Relaxed structures: P63/mmc Tl(0001) on P63/mmc MoTe2(0001)

1 cell of Tl(0001) on 1 of MoTe2(0001), with [2-1-10] along [11-20]; the film is strained by +1.3% and +1.3% in the plane and −1.2% along its normal. The learned potential PET-MAD placed the film on the substrate, for up to three pairs of terminations. DFT then relaxed up to 6 Å on each side of the interface, with the rest of the substrate held and the rest of the film rigid, and the same atoms of each slab alone.

The interface (Mo4Te8Tl5), relaxed in r2SCAN+rVV10:
17
Lattice="3.5458 0 0 -1.7729 3.0708 0 0 0 53.76" pbc="T T F"
Te 1.768 1.024 7.372
Mo -0.007 2.048 9.161
Te 1.767 1.024 10.955
Te 0 2.047 14.433
Mo 1.773 1.024 16.228
Te 0 2.047 18.024
Te 1.773 1.024 21.553
Mo 0 2.047 23.348
Te 1.773 1.024 25.143
Te 0.052 2.084 28.672
Mo 1.825 1.061 30.468
Te 0.054 2.086 32.265
Tl 0.111 0.165 35.432
Tl 1.931 1.201 38.129
Tl 0.037 0.259 40.74
Tl 1.809 1.28 43.454
Tl 0.036 0.258 46.232

The strained slab of P63/mmc Tl(0001) alone (Tl5), relaxed in r2SCAN+rVV10:
5
Lattice="3.5458 0 0 -1.7729 3.0708 0 0 0 24" pbc="T T F"
Tl 0.19 0.197 6.654
Tl 1.988 1.207 9.367
Tl 0.13 0.232 12
Tl 1.902 1.252 14.714
Tl 0.129 0.23 17.492
